Relaxed structures from a DFT study of Ta(CH3O)2N adsorbed on N-terminated ε-TaN(10-11)

They can include metastable forms and reference structures, such as a clean host or a free molecule. Learned potentials proposed many of the starting structures, and made any amorphous part.

A slab (C2H6N49O2Ta49), relaxed in rev-vdW-DF2 with the first 56 atoms held:
108
Lattice="10.7408 0 0 0 10.4199 0 0 0 27.5" pbc="T T F"
N 3.712 1.023 6
N 9.083 3.628 6
N 3.712 6.233 6
N 9.083 8.838 6
Ta 5.541 0 6.553
Ta 0.17 2.605 6.553
Ta 5.541 5.21 6.553
Ta 0.17 7.815 6.553
Ta 2.224 0 6.961
N 7.594 0.559 6.961
Ta 7.594 2.605 6.961
N 2.224 3.164 6.961
Ta 2.224 5.21 6.961
N 7.594 5.769 6.961
Ta 7.594 7.815 6.961
N 2.224 8.374 6.961
Ta 9.648 0 7.369
Ta 4.277 2.605 7.369
Ta 9.648 5.21 7.369
Ta 4.277 7.815 7.369
N 0.735 1.023 7.922
N 6.106 3.628 7.922
N 0.735 6.233 7.922
N 6.106 8.838 7.922
N 5.292 1.023 8.447
N 10.662 3.628 8.447
N 5.292 6.233 8.447
N 10.662 8.838 8.447
Ta 7.12 0 9
Ta 1.75 2.605 9
Ta 7.12 5.21 9
Ta 1.75 7.815 9
Ta 3.803 0 9.408
N 9.174 0.559 9.408
Ta 9.174 2.605 9.408
N 3.803 3.164 9.408
Ta 3.803 5.21 9.408
N 9.174 5.769 9.408
Ta 9.174 7.815 9.408
N 3.803 8.374 9.408
Ta 0.486 0 9.816
Ta 5.857 2.605 9.816
Ta 0.486 5.21 9.816
Ta 5.857 7.815 9.816
N 2.315 1.023 10.369
N 7.685 3.628 10.369
N 2.315 6.233 10.369
N 7.685 8.838 10.369
N 6.872 1.023 10.894
N 1.501 3.628 10.894
N 6.872 6.233 10.894
N 1.501 8.838 10.894
Ta 8.7 0 11.447
Ta 3.33 2.605 11.447
Ta 8.7 5.21 11.447
Ta 3.33 7.815 11.447
N 0.019 0.558 11.849
N 5.378 3.158 11.848
N 0.008 5.774 11.841
Ta 5.398 10.395 11.849
Ta 0.025 2.599 11.858
Ta 5.385 5.201 11.86
Ta 0.013 7.814 11.86
N 5.391 8.354 11.869
Ta 2.081 0.002 12.26
Ta 7.428 2.598 12.265
Ta 2.073 5.194 12.27
Ta 7.454 7.827 12.287
N 3.92 1.014 12.786
N 9.256 3.615 12.786
N 3.891 6.223 12.824
N 9.269 8.853 12.81
N 8.42 1.011 13.335
N 3.046 8.811 13.328
N 3.069 3.603 13.351
N 8.389 6.205 13.364
Ta 10.354 0.037 13.917
Ta 4.977 2.598 13.926
Ta 10.267 5.211 13.871
Ta 4.995 7.812 13.947
N 1.663 0.589 14.313
Ta 1.539 2.588 14.274
N 7 3.158 14.341
Ta 6.821 5.172 14.257
N 1.573 5.78 14.275
Ta 1.498 7.839 14.256
N 7.024 8.416 14.336
Ta 6.873 10.419 14.275
Ta 3.734 0.025 14.596
Ta 9.088 2.621 14.593
Ta 3.662 5.2 14.72
Ta 9.147 7.809 14.679
N 0.056 8.882 15.118
N 5.376 0.964 15.168
N 5.378 6.17 15.164
N 0.028 3.605 15.266
N 10.09 6.299 15.723
Ta 0.86 5.143 16.286
O 2.896 5.53 16.663
H 3.272 7.439 17.424
C 3.426 6.381 17.696
H 4.504 6.192 17.787
O 0.458 4.807 18.114
H 2.912 6.15 18.64
H 9.301 5.295 18.786
C 10.181 4.7 19.085
H 9.882 3.645 19.196
H 10.55 5.065 20.056

A slab (C2H6N49O2Ta49), relaxed in rev-vdW-DF2 with the first 56 atoms held:
108
Lattice="10.7408 0 0 0 10.4199 0 0 0 27.5" pbc="T T F"
N 3.712 1.023 6
N 9.083 3.628 6
N 3.712 6.233 6
N 9.083 8.838 6
Ta 5.541 0 6.553
Ta 0.17 2.605 6.553
Ta 5.541 5.21 6.553
Ta 0.17 7.815 6.553
Ta 2.224 0 6.961
N 7.594 0.559 6.961
Ta 7.594 2.605 6.961
N 2.224 3.164 6.961
Ta 2.224 5.21 6.961
N 7.594 5.769 6.961
Ta 7.594 7.815 6.961
N 2.224 8.374 6.961
Ta 9.648 0 7.369
Ta 4.277 2.605 7.369
Ta 9.648 5.21 7.369
Ta 4.277 7.815 7.369
N 0.735 1.023 7.922
N 6.106 3.628 7.922
N 0.735 6.233 7.922
N 6.106 8.838 7.922
N 5.292 1.023 8.447
N 10.662 3.628 8.447
N 5.292 6.233 8.447
N 10.662 8.838 8.447
Ta 7.12 0 9
Ta 1.75 2.605 9
Ta 7.12 5.21 9
Ta 1.75 7.815 9
Ta 3.803 0 9.408
N 9.174 0.559 9.408
Ta 9.174 2.605 9.408
N 3.803 3.164 9.408
Ta 3.803 5.21 9.408
N 9.174 5.769 9.408
Ta 9.174 7.815 9.408
N 3.803 8.374 9.408
Ta 0.486 0 9.816
Ta 5.857 2.605 9.816
Ta 0.486 5.21 9.816
Ta 5.857 7.815 9.816
N 2.315 1.023 10.369
N 7.685 3.628 10.369
N 2.315 6.233 10.369
N 7.685 8.838 10.369
N 6.872 1.023 10.894
N 1.501 3.628 10.894
N 6.872 6.233 10.894
N 1.501 8.838 10.894
Ta 8.7 0 11.447
Ta 3.33 2.605 11.447
Ta 8.7 5.21 11.447
Ta 3.33 7.815 11.447
N 0.008 0.564 11.841
Ta 5.398 5.185 11.849
N 0.019 5.768 11.849
N 5.378 8.367 11.848
Ta 0.013 2.603 11.86
N 5.391 3.144 11.869
Ta 0.025 7.809 11.858
Ta 5.385 10.411 11.86
Ta 7.454 2.617 12.287
Ta 2.081 5.211 12.26
Ta 7.428 7.808 12.265
Ta 2.073 10.403 12.27
N 3.891 1.013 12.824
N 9.269 3.643 12.81
N 3.92 6.223 12.786
N 9.256 8.824 12.786
N 3.046 3.601 13.328
N 8.42 6.221 13.335
N 8.389 0.995 13.364
N 3.069 8.813 13.351
Ta 10.267 0.001 13.871
Ta 4.995 2.602 13.947
Ta 10.354 5.247 13.917
Ta 4.977 7.808 13.926
N 1.573 0.57 14.275
Ta 1.498 2.628 14.256
N 7.024 3.206 14.336
Ta 6.873 5.209 14.275
N 1.663 5.798 14.313
Ta 1.539 7.798 14.274
N 7 8.368 14.34
Ta 6.821 10.382 14.257
Ta 3.734 5.235 14.596
Ta 9.088 7.83 14.592
Ta 9.147 2.599 14.68
Ta 3.662 10.41 14.72
N 0.056 3.671 15.118
N 5.378 0.96 15.164
N 5.376 6.174 15.168
N 0.028 8.814 15.264
N 10.091 1.088 15.723
Ta 0.86 10.35 16.286
O 2.895 0.319 16.663
H 3.266 2.224 17.434
C 3.426 1.166 17.699
H 4.505 0.981 17.785
O 0.459 9.991 18.11
H 2.917 0.926 18.643
H 9.313 0.03 18.828
H 9.891 8.779 19.145
C 10.194 9.838 19.085
H 10.576 10.15 20.07

A slab (C2H6N49O2Ta49), relaxed in rev-vdW-DF2 with the first 56 atoms held:
108
Lattice="10.7408 0 0 0 10.4199 0 0 0 27.5" pbc="T T F"
N 3.712 1.023 6
N 9.083 3.628 6
N 3.712 6.233 6
N 9.083 8.838 6
Ta 5.541 0 6.553
Ta 0.17 2.605 6.553
Ta 5.541 5.21 6.553
Ta 0.17 7.815 6.553
Ta 2.224 0 6.961
N 7.594 0.559 6.961
Ta 7.594 2.605 6.961
N 2.224 3.164 6.961
Ta 2.224 5.21 6.961
N 7.594 5.769 6.961
Ta 7.594 7.815 6.961
N 2.224 8.374 6.961
Ta 9.648 0 7.369
Ta 4.277 2.605 7.369
Ta 9.648 5.21 7.369
Ta 4.277 7.815 7.369
N 0.735 1.023 7.922
N 6.106 3.628 7.922
N 0.735 6.233 7.922
N 6.106 8.838 7.922
N 5.292 1.023 8.447
N 10.662 3.628 8.447
N 5.292 6.233 8.447
N 10.662 8.838 8.447
Ta 7.12 0 9
Ta 1.75 2.605 9
Ta 7.12 5.21 9
Ta 1.75 7.815 9
Ta 3.803 0 9.408
N 9.174 0.559 9.408
Ta 9.174 2.605 9.408
N 3.803 3.164 9.408
Ta 3.803 5.21 9.408
N 9.174 5.769 9.408
Ta 9.174 7.815 9.408
N 3.803 8.374 9.408
Ta 0.486 0 9.816
Ta 5.857 2.605 9.816
Ta 0.486 5.21 9.816
Ta 5.857 7.815 9.816
N 2.315 1.023 10.369
N 7.685 3.628 10.369
N 2.315 6.233 10.369
N 7.685 8.838 10.369
N 6.872 1.023 10.894
N 1.501 3.628 10.894
N 6.872 6.233 10.894
N 1.501 8.838 10.894
Ta 8.7 0 11.447
Ta 3.33 2.605 11.447
Ta 8.7 5.21 11.447
Ta 3.33 7.815 11.447
N 0.019 0.576 11.808
Ta 5.386 5.204 11.846
Ta 0.007 2.606 11.859
N 5.386 3.163 11.859
N 0.009 5.751 11.867
Ta 0.026 7.792 11.857
N 5.383 8.377 11.859
Ta 5.393 10.414 11.851
Ta 7.446 2.616 12.273
Ta 2.059 5.204 12.268
Ta 7.44 7.817 12.273
Ta 2.079 10.414 12.255
N 3.917 1.024 12.793
N 9.248 3.63 12.819
N 3.896 6.232 12.792
N 9.282 8.817 12.801
N 8.439 0.992 13.317
N 3.032 3.604 13.341
N 3.029 8.799 13.34
N 8.422 6.216 13.369
Ta 10.38 10.38 13.848
Ta 4.981 2.625 13.947
Ta 10.338 5.16 13.946
Ta 4.957 7.853 13.929
N 1.656 0.584 14.293
Ta 1.47 2.59 14.264
N 6.972 3.227 14.284
Ta 6.843 5.226 14.258
N 1.611 5.78 14.325
Ta 1.476 7.798 14.288
N 6.978 8.431 14.299
Ta 6.953 0.039 14.412
Ta 3.748 0.037 14.597
Ta 3.714 5.252 14.594
Ta 8.985 2.465 14.733
Ta 9.021 7.841 14.678
N 5.335 1.011 15.184
N 10.697 3.501 15.166
N 5.357 6.203 15.161
N 0.032 8.838 15.247
N 8.155 1.114 16.022
Ta 9.511 10.242 16.446
O 8.65 8.356 16.702
H 6.569 8.224 16.931
H 1.425 2.161 17.42
H 2.143 0.511 17.453
C 7.493 8.047 17.503
O 0.078 0.603 17.556
H 7.544 6.987 17.788
C 1.337 1.152 17.857
H 7.504 8.678 18.405
H 1.458 1.222 18.949

A slab (C2H6N49O2Ta49), relaxed in rev-vdW-DF2 with the first 56 atoms held:
108
Lattice="10.7408 0 0 0 10.4199 0 0 0 27.5" pbc="T T F"
N 3.712 1.023 6
N 9.083 3.628 6
N 3.712 6.233 6
N 9.083 8.838 6
Ta 5.541 0 6.553
Ta 0.17 2.605 6.553
Ta 5.541 5.21 6.553
Ta 0.17 7.815 6.553
Ta 2.224 0 6.961
N 7.594 0.559 6.961
Ta 7.594 2.605 6.961
N 2.224 3.164 6.961
Ta 2.224 5.21 6.961
N 7.594 5.769 6.961
Ta 7.594 7.815 6.961
N 2.224 8.374 6.961
Ta 9.648 0 7.369
Ta 4.277 2.605 7.369
Ta 9.648 5.21 7.369
Ta 4.277 7.815 7.369
N 0.735 1.023 7.922
N 6.106 3.628 7.922
N 0.735 6.233 7.922
N 6.106 8.838 7.922
N 5.292 1.023 8.447
N 10.662 3.628 8.447
N 5.292 6.233 8.447
N 10.662 8.838 8.447
Ta 7.12 0 9
Ta 1.75 2.605 9
Ta 7.12 5.21 9
Ta 1.75 7.815 9
Ta 3.803 0 9.408
N 9.174 0.559 9.408
Ta 9.174 2.605 9.408
N 3.803 3.164 9.408
Ta 3.803 5.21 9.408
N 9.174 5.769 9.408
Ta 9.174 7.815 9.408
N 3.803 8.374 9.408
Ta 0.486 0 9.816
Ta 5.857 2.605 9.816
Ta 0.486 5.21 9.816
Ta 5.857 7.815 9.816
N 2.315 1.023 10.369
N 7.685 3.628 10.369
N 2.315 6.233 10.369
N 7.685 8.838 10.369
N 6.872 1.023 10.894
N 1.501 3.628 10.894
N 6.872 6.233 10.894
N 1.501 8.838 10.894
Ta 8.7 0 11.447
Ta 3.33 2.605 11.447
Ta 8.7 5.21 11.447
Ta 3.33 7.815 11.447
N 0.019 5.786 11.808
Ta 5.386 10.414 11.846
N 0.009 0.541 11.867
Ta 0.026 2.582 11.857
N 5.383 3.167 11.859
Ta 5.393 5.204 11.851
Ta 0.007 7.816 11.859
N 5.386 8.372 11.859
Ta 7.44 2.608 12.273
Ta 2.079 5.204 12.255
Ta 7.446 7.826 12.273
Ta 2.059 10.414 12.268
N 3.896 1.022 12.792
N 9.282 3.607 12.801
N 3.917 6.234 12.793
N 9.248 8.84 12.819
N 3.029 3.589 13.34
N 8.439 6.202 13.317
N 3.032 8.814 13.341
N 8.422 1.006 13.369
Ta 10.38 5.171 13.848
Ta 4.957 2.643 13.929
Ta 4.981 7.835 13.947
Ta 10.338 10.37 13.946
Ta 6.843 0.017 14.258
N 1.611 0.57 14.325
Ta 1.476 2.588 14.288
N 6.978 3.221 14.299
N 1.656 5.794 14.293
Ta 1.47 7.8 14.264
N 6.971 8.437 14.284
Ta 6.953 5.249 14.412
Ta 3.714 0.042 14.594
Ta 3.748 5.247 14.597
Ta 9.021 2.631 14.678
Ta 8.985 7.675 14.732
N 5.357 0.994 15.161
N 0.032 3.628 15.247
N 5.335 6.221 15.184
N 10.697 8.711 15.166
N 8.154 6.324 16.021
Ta 9.511 5.032 16.446
O 8.651 3.146 16.703
H 6.571 3.01 16.932
H 1.401 7.394 17.414
C 7.494 2.836 17.504
H 2.142 5.755 17.469
O 0.075 5.818 17.556
H 7.547 1.775 17.789
C 1.324 6.388 17.86
H 7.504 3.467 18.405
H 1.435 6.471 18.952

A slab (C2H6N49O2Ta49), relaxed in rev-vdW-DF2 with the first 56 atoms held:
108
Lattice="10.7408 0 0 0 10.4199 0 0 0 27.5" pbc="T T F"
N 3.712 1.023 6
N 9.083 3.628 6
N 3.712 6.233 6
N 9.083 8.838 6
Ta 5.541 0 6.553
Ta 0.17 2.605 6.553
Ta 5.541 5.21 6.553
Ta 0.17 7.815 6.553
Ta 2.224 0 6.961
N 7.594 0.559 6.961
Ta 7.594 2.605 6.961
N 2.224 3.164 6.961
Ta 2.224 5.21 6.961
N 7.594 5.769 6.961
Ta 7.594 7.815 6.961
N 2.224 8.374 6.961
Ta 9.648 0 7.369
Ta 4.277 2.605 7.369
Ta 9.648 5.21 7.369
Ta 4.277 7.815 7.369
N 0.735 1.023 7.922
N 6.106 3.628 7.922
N 0.735 6.233 7.922
N 6.106 8.838 7.922
N 5.292 1.023 8.447
N 10.662 3.628 8.447
N 5.292 6.233 8.447
N 10.662 8.838 8.447
Ta 7.12 0 9
Ta 1.75 2.605 9
Ta 7.12 5.21 9
Ta 1.75 7.815 9
Ta 3.803 0 9.408
N 9.174 0.559 9.408
Ta 9.174 2.605 9.408
N 3.803 3.164 9.408
Ta 3.803 5.21 9.408
N 9.174 5.769 9.408
Ta 9.174 7.815 9.408
N 3.803 8.374 9.408
Ta 0.486 0 9.816
Ta 5.857 2.605 9.816
Ta 0.486 5.21 9.816
Ta 5.857 7.815 9.816
N 2.315 1.023 10.369
N 7.685 3.628 10.369
N 2.315 6.233 10.369
N 7.685 8.838 10.369
N 6.872 1.023 10.894
N 1.501 3.628 10.894
N 6.872 6.233 10.894
N 1.501 8.838 10.894
Ta 8.7 0 11.447
Ta 3.33 2.605 11.447
Ta 8.7 5.21 11.447
Ta 3.33 7.815 11.447
N 0.011 5.76 11.839
N 5.392 8.384 11.842
Ta 5.388 0.002 11.853
N 0.009 0.542 11.861
Ta 0.026 2.578 11.851
N 5.386 3.172 11.861
Ta 5.401 5.208 11.866
Ta 0.015 7.804 11.854
Ta 2.058 0.002 12.267
Ta 7.435 2.604 12.281
Ta 2.064 5.204 12.264
Ta 7.442 7.812 12.271
N 3.902 1.029 12.804
N 9.28 3.608 12.784
N 3.894 6.235 12.791
N 9.267 8.838 12.796
N 3.058 3.617 13.349
N 8.443 6.18 13.313
N 3.028 8.833 13.326
N 8.389 0.984 13.354
Ta 4.99 2.636 13.943
Ta 10.369 5.184 13.894
Ta 4.895 7.881 13.872
Ta 10.345 10.397 13.941
N 1.622 0.573 14.326
Ta 1.512 2.589 14.271
N 1.638 5.776 14.334
Ta 1.494 7.791 14.265
N 6.977 8.392 14.296
Ta 6.888 0.03 14.397
N 7.036 3.219 14.356
Ta 6.963 5.232 14.408
Ta 3.716 0.048 14.6
Ta 9.111 2.617 14.595
Ta 3.715 5.279 14.581
Ta 9.097 7.723 14.671
N 5.341 1.034 15.185
N 0.017 3.579 15.151
N 10.739 8.737 15.178
N 5.332 6.297 15.289
N 8.021 6.496 15.963
Ta 6.497 7.632 16.271
O 7.115 9.628 16.454
H 7.971 0.76 17.512
C 7.124 0.056 17.602
H 6.186 0.631 17.655
O 5.898 7.55 18.069
H 7.256 9.871 18.511
H 4.169 7.277 19.153
C 5.122 7.828 19.205
H 4.9 8.906 19.272
H 5.662 7.517 20.114
